Computed properties of YPt2Ge (P63/mmc)

The starting structure is a guess, made by putting other elements into another crystal's structure, and relaxing or resizing it with learned potentials.

The geometry is from r2SCAN (our DFT code, 500 eV cutoff) under symmetry constraints. Values from PBEsol (our DFT code) and the machine-learned potential PET-OMat-S follow a separate relaxation.

Computing times, on virtual CPUs of a shared AMD EPYC server
Method | k-points | One run
r2SCAN (our DFT code) | 9×9×4 | 48 s on 1 CPU
r2SCAN (VASP) | 9×9×4 | not given
PBEsol (our DFT code) | 9×9×4 | 29 s on 1 CPU
r2SCAN+SOC (our DFT code) | 9×9×4 | 41 s on 2 CPUs
HSE06 (our DFT code) | 9×9×4 | 36 s on 8 CPUs
PET-OMat-S | n/a | under 1 s on 1 CPU
One run is the wall time to compute the 8-atom cell from scratch, at fixed geometry with those k-points, plus any analysis of its bands, orbitals and charges, which differs between methods.

The density of states is a broadened average over interpolated bands, and can be 20% or more from the value at the Fermi level itself.

The crystal is hexagonal (P63/mmc). Its primitive cell in fractional coordinates:
a, b, c = 4.343, 4.343, 9.116 Å; α, β, γ = 90°, 90°, 120°
Ge 0 0 0
Ge 0 0 0.5
Y 0.3333 0.6667 0.25
Y 0.6667 0.3333 0.75
Pt 0.3333 0.6667 0.5821
Pt 0.6667 0.3333 0.4179
Pt 0.6667 0.3333 0.0821
Pt 0.3333 0.6667 0.9179

Property | r2SCAN | PBEsol | PET-OMat-S
Formation energy (eV/atom) | −1.040 | −0.987 | −0.978
Volume per atom (Å³) | 18.62 | 18.23 | 18.96
Bulk modulus (GPa) | n/a | 152 | 136
Density of states at E_F (states/eV per atom) | 0.40 | 0.44 | n/a
Shear modulus (GPa) | n/a | 57 | 45
Debye temperature from elasticity (K) | n/a | 269 | 242
Highest phonon at Γ (cm⁻¹) | n/a | 193 | 173

It has no band gap in r2SCAN. It has none in HSE06 either.

At 0 K, PBEsol finds no imaginary vibration at the zone centre.